Relaxed structures: Pn-3m Cu2O(111) on R-3m Al4C3(0001)

1 cell of Cu2O(111) on 3 of Al4C3(0001), with [1-10] along [10-10]; the film is strained by −3.8% and −3.8% in the plane and +6.4% along its normal. The learned potential PET-MAD placed the film on the substrate, for up to three pairs of terminations. DFT then relaxed up to 6 Å on each side of the interface, with the rest of the substrate held and the rest of the film rigid, and the same atoms of each slab alone.

The interface (36 Al, 27 C, 36 Cu and 18 O atoms), relaxed in r2SCAN+rVV10:
117
Lattice="0 5.7685 0 -4.9956 -2.8842 0 0 0 60.48" pbc="T T F"
Al -3.332 1.918 6.818
Al -0.002 1.918 6.818
Al -1.667 4.802 6.818
C -3.332 -0.005 7.055
C -1.667 2.879 7.055
C -0.002 5.763 7.055
Al -3.329 -0.004 8.996
Al -4.994 2.881 8.996
Al -1.663 2.881 8.996
C -3.33 1.919 10.003
C 0 1.919 10.003
C -1.665 4.804 10.003
Al -4.994 0.957 10.984
Al -1.664 0.957 10.984
Al -3.329 3.841 10.984
C -3.33 -1.923 12.894
C -1.665 0.961 12.894
C 0 3.846 12.894
Al -1.665 -0.961 13.231
Al -3.33 1.923 13.231
Al 0 1.923 13.231
Al -3.33 -1.923 15.049
Al -1.665 0.961 15.049
Al 0 3.846 15.049
C -1.665 -0.961 15.387
C -3.33 1.923 15.387
C 0 1.923 15.387
Al -1.665 -0.961 17.299
Al -3.33 1.923 17.299
Al 0 1.923 17.299
C -3.33 -1.923 18.29
C -1.665 0.961 18.29
C 0 3.846 18.29
Al -3.33 0 19.281
Al 0 0 19.281
Al -1.665 2.884 19.281
C -3.33 0 21.193
C 0 0 21.193
C -1.665 2.884 21.193
Al -3.33 -1.923 21.53
Al -1.665 0.961 21.53
Al 0 3.846 21.53
Al -3.33 0 23.349
Al 0 0 23.349
Al -1.665 2.884 23.349
C -3.33 -1.923 23.686
C -1.665 0.961 23.686
C 0 3.846 23.686
Al -4.96 1.005 25.597
Al -1.71 0.967 25.6
Al -3.319 3.803 25.595
C -3.323 0.034 26.592
C -4.983 2.868 26.584
C -1.694 2.88 26.592
Al -4.993 -0.951 27.492
Al -1.675 4.785 27.579
Al -3.323 1.952 27.695
C -4.965 -0.972 29.357
C -1.667 4.787 29.498
Al -0.065 0.05 29.718
C -3.33 1.934 29.723
Al -3.333 -0.06 29.765
Al -1.545 2.876 29.941
Cu -3.808 2.168 31.735
O -1.056 2.629 31.725
Cu -4.357 -0.328 32.38
Cu -1.643 1.096 32.505
Cu -1.821 3.99 32.611
O -2.684 -0.278 33.067
O -4.189 2.442 33.73
Cu -0.014 0.989 34.627
Cu -2.566 2.464 34.7
Cu -0.036 3.932 34.675
Cu -2.58 -0.398 34.866
O -0.849 2.439 35.49
O -2.469 -0.479 36.659
Cu -3.303 0.967 37.355
Cu -0.807 2.407 37.357
Cu -3.304 3.85 37.356
Cu -0.804 5.291 37.353
O -4.136 2.408 38.117
O -0.805 2.408 39.201
Cu -4.135 -0.477 39.958
Cu -1.639 0.966 39.961
Cu -4.137 2.407 39.962
Cu -1.638 3.851 39.96
O -2.471 -0.476 40.722
O -4.136 2.408 41.806
Cu -4.968 -1.917 42.565
Cu -2.472 -0.478 42.567
Cu -4.969 0.966 42.566
Cu -2.47 2.407 42.563
O -0.806 2.408 43.327
O -2.471 -0.476 44.412
Cu -3.303 0.967 45.17
Cu -0.807 2.407 45.172
Cu -3.304 3.85 45.171
Cu -0.804 5.291 45.169
O -4.136 2.408 45.933
O -0.805 2.408 47.017
Cu -4.135 -0.477 47.774
Cu -1.639 0.966 47.777
Cu -4.137 2.407 47.778
Cu -1.638 3.851 47.776
O -2.471 -0.476 48.538
O -4.141 2.407 49.595
Cu -4.979 -1.908 50.316
Cu -4.981 0.954 50.314
Cu -2.461 2.401 50.31
Cu -2.473 -0.486 50.389
O -0.811 2.408 51.074
O -2.482 -0.489 52.24
Cu -3.335 1.001 52.913
Cu -3.341 3.794 52.918
Cu -0.765 5.28 52.914
Cu -0.814 2.374 52.962
O -4.148 2.394 53.72

The strained slab of Pn-3m Cu2O(111) alone (36 Cu and 18 O atoms), relaxed in r2SCAN+rVV10:
54
Lattice="0 5.7685 0 -4.9956 -2.8842 0 0 0 35.84" pbc="T T F"
O -0.522 2.184 6.76
Cu -1.353 0.79 7.539
Cu -3.908 -0.613 7.563
Cu -1.39 3.543 7.571
Cu -3.471 1.933 7.692
O -2.195 -0.698 8.224
O -4.162 2.429 9.38
Cu -4.957 -1.893 10.14
Cu -2.382 -0.546 10.074
Cu -4.937 0.976 10.168
Cu -2.516 2.412 10.193
O -0.817 2.421 10.878
O -2.468 -0.466 11.925
Cu -3.298 0.976 12.703
Cu -0.802 2.416 12.705
Cu -3.3 3.859 12.704
Cu -0.8 5.3 12.701
O -4.132 2.417 13.465
O -0.801 2.417 14.549
Cu -4.13 -0.468 15.306
Cu -1.634 0.975 15.309
Cu -4.133 2.416 15.31
Cu -1.633 3.86 15.308
O -2.466 -0.467 16.07
O -4.131 2.417 17.154
Cu -4.963 -1.908 17.913
Cu -2.467 -0.468 17.915
Cu -4.965 0.975 17.914
Cu -2.465 2.416 17.911
O -0.801 2.417 18.675
O -2.466 -0.467 19.759
Cu -3.298 0.976 20.518
Cu -0.802 2.416 20.52
Cu -3.3 3.859 20.519
Cu -0.8 5.3 20.516
O -4.132 2.417 21.28
O -0.801 2.417 22.365
Cu -4.13 -0.468 23.122
Cu -1.634 0.975 23.125
Cu -4.133 2.416 23.125
Cu -1.633 3.86 23.124
O -2.466 -0.467 23.886
O -4.136 2.416 24.943
Cu -4.974 -1.899 25.663
Cu -2.468 -0.477 25.736
Cu -4.976 0.963 25.662
Cu -2.456 2.41 25.657
O -0.807 2.417 26.422
O -2.477 -0.48 27.588
Cu -3.331 1.01 28.261
Cu -0.809 2.384 28.31
Cu -3.337 3.803 28.266
Cu -0.76 5.289 28.262
O -4.144 2.404 29.068
